Relaxed structures from a DFT study of Cl substituting for Al at the Σ9 (221)[1-10] symmetric tilt grain boundary in CsCl-type RuAl

They can include metastable forms and reference structures, such as a clean host or a free molecule. Learned potentials proposed many of the starting structures, and made any amorphous part.

A slab (Al71ClRu72, net moment 9.7 μB), relaxed in r2SCAN with the first 21 atoms held:
144
Lattice="6.328 6.328 0 -6.328 6.328 0 0 0 36.23" pbc="T T F"
Al -2.109 6.254 15.664
Al 2.109 6.254 15.664
Al 0 12.582 15.664
Ru -4.219 7.867 16.067
Ru 0 7.867 16.067
Ru 4.219 7.867 16.067
Ru -2.109 4.2 17.331
Ru 2.109 4.2 17.331
Al -4.219 5.71 17.33
Al 0 5.71 17.33
Al 4.219 5.71 17.33
Ru 0 10.528 17.331
Al 0 2.807 17.37
Al -2.109 9.135 17.37
Al 2.109 9.135 17.37
Ru -4.219 7.859 18.601
Ru 0 7.859 18.601
Ru 4.219 7.859 18.601
Al -2.109 6.256 18.995
Al 2.109 6.256 18.995
Al 0 12.584 18.995
Cl 2.108 5.495 4.803
Ru -4.219 5.24 6.374
Ru 0.386 5.175 6.463
Ru 3.83 5.175 6.464
Al -1.952 6.339 6.839
Al 6.17 6.338 6.839
Ru -4.219 7.624 7.236
Ru 0.148 7.627 7.34
Ru 4.071 7.626 7.34
Al -0.047 2.77 7.692
Al -2.064 9.098 7.692
Al 2.109 9.282 7.691
Ru -2.073 4.204 8.094
Ru 2.109 4.192 8.137
Ru -0.037 10.532 8.094
Al -4.22 5.599 8.838
Al -0.04 5.581 8.885
Al 4.258 5.581 8.886
Ru 2.109 7.039 9.09
Ru -0.012 0.708 9.248
Ru -2.098 7.035 9.248
Al -4.219 8.412 9.739
Al -2.101 2.139 9.761
Al -0.009 8.467 9.761
Ru 0.023 3.477 10.209
Ru -2.133 9.805 10.209
Ru 2.109 9.805 10.204
Al -2.107 4.883 10.669
Al 2.109 4.913 10.695
Al -0.003 11.211 10.669
Ru -4.218 6.315 11.215
Ru 0.008 6.337 11.226
Ru 4.21 6.338 11.226
Al 2.109 7.752 11.743
Al 0.003 1.425 11.77
Al -2.112 7.753 11.77
Ru -2.11 2.813 12.238
Ru 2.109 2.811 12.234
Ru 0 9.141 12.238
Al 0.002 4.188 12.681
Al -2.113 10.516 12.681
Al 2.109 10.513 12.684
Ru -2.107 5.63 13.165
Ru 2.109 5.637 13.17
Ru -0.004 11.958 13.165
Al -4.219 7.006 13.642
Al 0 7.008 13.651
Al 4.218 7.008 13.651
Ru -0.001 2.11 14.402
Ru -2.107 8.438 14.402
Ru 2.11 8.437 14.4
Al -2.11 3.615 14.676
Al 2.11 3.613 14.674
Al 0.002 9.943 14.676
Ru -4.218 4.899 15.139
Ru 0 4.894 15.142
Ru 4.219 4.894 15.142
Ru -4.219 4.89 19.518
Ru 0 4.89 19.518
Ru 4.218 4.89 19.518
Al -2.109 3.607 19.982
Al 2.109 3.607 19.982
Al 0 9.935 19.982
Ru 0 2.097 20.278
Ru -2.11 8.425 20.278
Ru 2.109 8.425 20.278
Al -4.219 6.988 21.029
Al -0.001 6.988 21.029
Al 4.218 6.988 21.029
Ru -2.11 5.624 21.489
Ru 2.108 5.624 21.489
Ru -0.001 11.952 21.489
Al -0.001 4.188 21.975
Al -2.11 10.516 21.975
Al 2.109 10.516 21.975
Ru -2.11 2.798 22.42
Ru 2.109 2.798 22.42
Ru 0 9.126 22.42
Al 0 1.427 22.899
Al -2.11 7.755 22.899
Al 2.109 7.755 22.899
Ru -4.219 6.321 23.477
Ru -0.001 6.322 23.477
Ru 4.218 6.322 23.477
Al -2.11 4.882 23.955
Al 2.109 4.882 23.954
Al 0 11.21 23.955
Ru 0 3.507 24.443
Ru -2.109 9.835 24.443
Ru 2.109 9.835 24.443
Al -2.109 2.123 24.914
Al 2.109 2.123 24.914
Al 0 8.45 24.914
Ru 0 0.68 25.411
Ru -2.109 7.008 25.411
Ru 2.11 7.008 25.411
Al -4.219 5.586 25.973
Al 0 5.586 25.973
Al 4.219 5.586 25.973
Ru -2.11 4.217 26.447
Ru 2.109 4.217 26.447
Ru 0 10.545 26.447
Al 0 2.788 26.903
Al -2.11 9.116 26.903
Al 2.109 9.116 26.904
Ru -4.219 7.711 27.359
Ru 0 7.711 27.359
Ru 4.218 7.711 27.359
Al -0.001 0 27.902
Al -2.11 6.328 27.902
Al 2.109 6.329 27.901
Ru -4.219 4.895 28.494
Ru -0.001 4.895 28.494
Ru 4.218 4.895 28.494
Al -2.11 3.473 28.87
Al 2.109 3.473 28.87
Al 0 9.801 28.87
Ru 0 2.109 29.372
Ru -2.109 8.437 29.372
Ru 2.109 8.437 29.372
Al -4.219 7.091 29.735
Al -0.001 7.091 29.735
Al 4.218 7.091 29.735

A slab (Al71ClRu72, net moment 8.3 μB), relaxed in r2SCAN with the first 21 atoms held:
144
Lattice="6.328 6.328 0 -6.328 6.328 0 0 0 36.23" pbc="T T F"
Al -2.109 6.254 15.664
Al 2.109 6.254 15.664
Al 0 12.582 15.664
Ru -4.219 7.867 16.067
Ru 0 7.867 16.067
Ru 4.219 7.867 16.067
Ru -2.109 4.2 17.331
Ru 2.109 4.2 17.331
Al -4.219 5.71 17.33
Al 0 5.71 17.33
Al 4.219 5.71 17.33
Ru 0 10.528 17.331
Al 0 2.807 17.37
Al -2.109 9.135 17.37
Al 2.109 9.135 17.37
Ru -4.219 7.859 18.601
Ru 0 7.859 18.601
Ru 4.219 7.859 18.601
Al -2.109 6.256 18.995
Al 2.109 6.256 18.995
Al 0 12.584 18.995
Ru -4.219 4.967 6.488
Ru -0.001 4.967 6.489
Ru 4.218 4.967 6.489
Al 0 0.103 6.808
Al -2.11 6.431 6.807
Al 2.109 6.431 6.807
Ru -4.219 7.699 7.258
Ru -0.001 7.699 7.258
Ru 4.218 7.699 7.258
Al -0.001 2.72 7.772
Al -2.11 9.048 7.772
Al 2.108 9.048 7.772
Ru -2.11 4.199 8.023
Ru 2.108 4.199 8.023
Ru -0.001 10.527 8.023
Al -4.219 5.65 8.837
Al -0.001 5.65 8.838
Al 4.218 5.65 8.838
Ru 0 0.684 9.279
Ru -2.11 7.012 9.278
Ru 2.109 7.012 9.278
Al -2.11 2.11 9.739
Al 2.109 2.11 9.739
Al 0 8.438 9.739
Ru 0 3.495 10.201
Ru -2.11 9.823 10.201
Ru 2.109 9.823 10.201
Al -2.109 4.874 10.67
Al 2.109 4.874 10.67
Al 0 11.202 10.67
Ru -4.218 6.319 11.228
Ru 0 6.319 11.228
Ru 4.219 6.319 11.228
Al 0 1.436 11.774
Al -2.109 7.764 11.774
Al 2.109 7.764 11.774
Ru -2.109 2.813 12.232
Ru 2.109 2.813 12.232
Ru 0 9.141 12.232
Al 0 4.181 12.684
Al -2.11 10.509 12.684
Al 2.109 10.509 12.684
Ru -2.11 5.631 13.167
Ru 2.109 5.631 13.167
Ru -0.001 11.959 13.167
Al -4.219 7.009 13.649
Al 0 7.009 13.649
Al 4.219 7.01 13.649
Ru 0.001 2.11 14.4
Ru -2.108 8.438 14.4
Ru 2.11 8.438 14.4
Al -2.108 3.613 14.673
Al 2.11 3.613 14.673
Al 0.001 9.941 14.674
Ru -4.218 4.897 15.14
Ru 0 4.897 15.14
Ru 4.219 4.897 15.14
Ru -4.22 4.892 19.519
Ru -0.001 4.891 19.518
Ru 4.219 4.891 19.516
Al -2.109 3.607 19.982
Al 2.108 3.609 19.982
Al 0 9.936 19.983
Ru 0.001 2.096 20.279
Ru -2.113 8.427 20.275
Ru 2.11 8.426 20.277
Al -4.219 6.988 21.036
Al -0.001 6.991 21.028
Al 4.218 6.987 21.029
Ru -2.11 5.623 21.486
Ru 2.107 5.625 21.489
Ru 0.001 11.951 21.496
Al -0.002 4.185 21.972
Al -2.11 10.52 21.964
Al 2.109 10.519 21.976
Ru -2.114 2.793 22.42
Ru 2.113 2.799 22.421
Ru 0 9.131 22.422
Al 0.002 1.428 22.896
Al -2.106 7.754 22.889
Al 2.105 7.756 22.903
Ru -4.213 6.32 23.491
Ru -0.001 6.321 23.473
Ru 4.217 6.323 23.477
Al -2.105 4.873 23.943
Al 2.102 4.888 23.958
Al 0.001 11.203 23.985
Ru 0.001 3.503 24.438
Ru -2.108 9.842 24.418
Ru 2.104 9.839 24.447
Al -2.111 2.124 24.913
Al 2.112 2.131 24.912
Al -0.005 8.455 24.904
Ru 0.008 0.675 25.404
Ru -2.107 6.992 25.396
Ru 2.097 7.011 25.425
Al -4.236 5.576 26
Al 0.002 5.589 25.968
Al 4.222 5.584 25.957
Ru -2.119 4.231 26.442
Ru 2.116 4.227 26.455
Ru -0.016 10.527 26.52
Al -2.114 9.1 26.82
Al -0.002 2.773 26.879
Al 2.116 9.134 26.898
Ru -0.008 7.719 27.349
Ru -4.201 7.728 27.358
Ru 4.204 7.706 27.353
Al 0.007 0.04 27.887
Al -2.127 6.319 27.921
Al 2.12 6.317 27.943
Ru -0.016 4.846 28.464
Ru 4.263 4.818 28.463
Ru -4.259 4.912 28.579
Al -2.128 3.463 28.827
Al 2.099 3.501 28.873
Ru -2.011 8.602 29.25
Ru 2.032 8.539 29.328
Ru -0.012 2.119 29.354
Al 0.008 7 29.683
Al 4.114 7.095 29.7
Al -4.102 7.206 29.721
Cl 0.729 10.247 30.361

A slab (Al71ClRu72, net moment 6.8 μB), relaxed in r2SCAN with the first 21 atoms held:
144
Lattice="6.328 6.328 0 -6.328 6.328 0 0 0 36.23" pbc="T T F"
Al -2.109 6.254 15.664
Al 2.109 6.254 15.664
Al 0 12.582 15.664
Ru -4.219 7.867 16.067
Ru 0 7.867 16.067
Ru 4.219 7.867 16.067
Ru -2.109 4.2 17.331
Ru 2.109 4.2 17.331
Al -4.219 5.71 17.33
Al 0 5.71 17.33
Al 4.219 5.71 17.33
Ru 0 10.528 17.331
Al 0 2.807 17.37
Al -2.109 9.135 17.37
Al 2.109 9.135 17.37
Ru -4.219 7.859 18.601
Ru 0 7.859 18.601
Ru 4.219 7.859 18.601
Al -2.109 6.256 18.995
Al 2.109 6.256 18.995
Al 0 12.584 18.995
Cl -0.001 11.527 4.783
Ru -4.382 4.938 6.393
Ru 4.381 4.937 6.393
Ru 0.001 5.023 6.498
Al -0.001 0.195 6.791
Al -2.226 6.359 6.834
Al 2.229 6.361 6.834
Ru 0 7.62 7.255
Ru -4.232 7.733 7.28
Ru 4.233 7.736 7.282
Al 0.002 2.746 7.79
Al -2.125 9.078 7.757
Al 2.124 9.079 7.757
Ru 0 10.54 8.042
Ru -2.081 4.19 8.066
Ru 2.082 4.192 8.067
Al -4.189 5.632 8.789
Al 4.19 5.632 8.789
Al 0.001 5.633 8.872
Ru 0.001 0.669 9.275
Ru -2.11 7.022 9.279
Ru 2.111 7.022 9.279
Al -2.106 2.113 9.746
Al 2.107 2.113 9.745
Al 0.001 8.435 9.726
Ru 0 3.489 10.228
Ru -2.102 9.826 10.197
Ru 2.103 9.826 10.197
Al -2.109 4.874 10.668
Al 2.111 4.875 10.668
Al 0.001 11.204 10.678
Ru -4.214 6.316 11.212
Ru 0.001 6.323 11.24
Ru 4.217 6.316 11.213
Al 0.001 1.424 11.769
Al -2.111 7.764 11.774
Al 2.112 7.764 11.774
Ru -2.11 2.811 12.236
Ru 2.111 2.811 12.236
Ru 0.001 9.139 12.228
Al 0 4.178 12.694
Al -2.109 10.51 12.682
Al 2.109 10.511 12.682
Ru -2.108 5.63 13.166
Ru 2.108 5.63 13.166
Ru 0 11.957 13.169
Al -4.218 7.005 13.642
Al 4.218 7.005 13.643
Al 0 7.012 13.655
Ru 0.002 2.104 14.399
Ru -2.112 8.437 14.4
Ru 2.114 8.437 14.4
Al -2.107 3.613 14.675
Al 2.109 3.613 14.675
Al 0.001 9.938 14.674
Ru -4.218 4.896 15.139
Ru 0.001 4.896 15.143
Ru 4.219 4.896 15.139
Ru -4.219 4.891 19.515
Ru 0 4.892 19.52
Ru 4.219 4.89 19.515
Al -2.108 3.607 19.981
Al 2.108 3.607 19.981
Al 0 9.936 19.986
Ru 0 2.096 20.281
Ru -2.11 8.425 20.275
Ru 2.109 8.425 20.274
Al -4.221 6.985 21.029
Al -0.001 6.992 21.032
Al 4.219 6.985 21.03
Ru -2.108 5.622 21.487
Ru 2.106 5.622 21.487
Ru -0.001 11.951 21.499
Al -0.001 4.186 21.98
Al -2.111 10.518 21.963
Al 2.109 10.518 21.963
Ru -2.112 2.794 22.419
Ru 2.111 2.794 22.419
Ru -0.001 9.132 22.429
Al 0 1.426 22.91
Al -2.107 7.753 22.891
Al 2.106 7.753 22.89
Ru -4.215 6.318 23.477
Ru -0.001 6.323 23.482
Ru 4.214 6.318 23.478
Al -2.102 4.872 23.95
Al 2.101 4.872 23.949
Al 0 11.213 23.994
Ru -2.105 9.84 24.421
Ru 2.104 9.84 24.42
Ru -0.001 3.504 24.455
Al -2.11 2.121 24.91
Al 2.109 2.121 24.909
Al -0.001 8.454 24.919
Ru -0.001 0.681 25.426
Ru -2.104 6.991 25.402
Ru 2.102 6.99 25.401
Al -4.229 5.58 25.964
Al -0.001 5.596 25.988
Al 4.228 5.58 25.965
Ru -2.115 4.218 26.45
Ru 2.114 4.218 26.451
Ru -0.001 10.527 26.537
Al -2.118 9.102 26.819
Al 2.116 9.102 26.818
Al -0.001 2.782 26.913
Ru -4.208 7.715 27.356
Ru 0 7.744 27.381
Ru 4.207 7.715 27.356
Al -0.001 0.01 27.913
Al -2.117 6.317 27.909
Al 2.115 6.317 27.909
Ru -4.24 4.825 28.476
Ru 4.237 4.826 28.477
Ru -0.001 4.88 28.49
Al -2.07 3.475 28.874
Al 2.068 3.474 28.875
Ru -2.03 8.606 29.241
Ru 2.027 8.605 29.241
Ru -0.002 2.063 29.39
Al -4.093 7.108 29.7
Al -0.002 7.074 29.716
Al 4.089 7.109 29.701
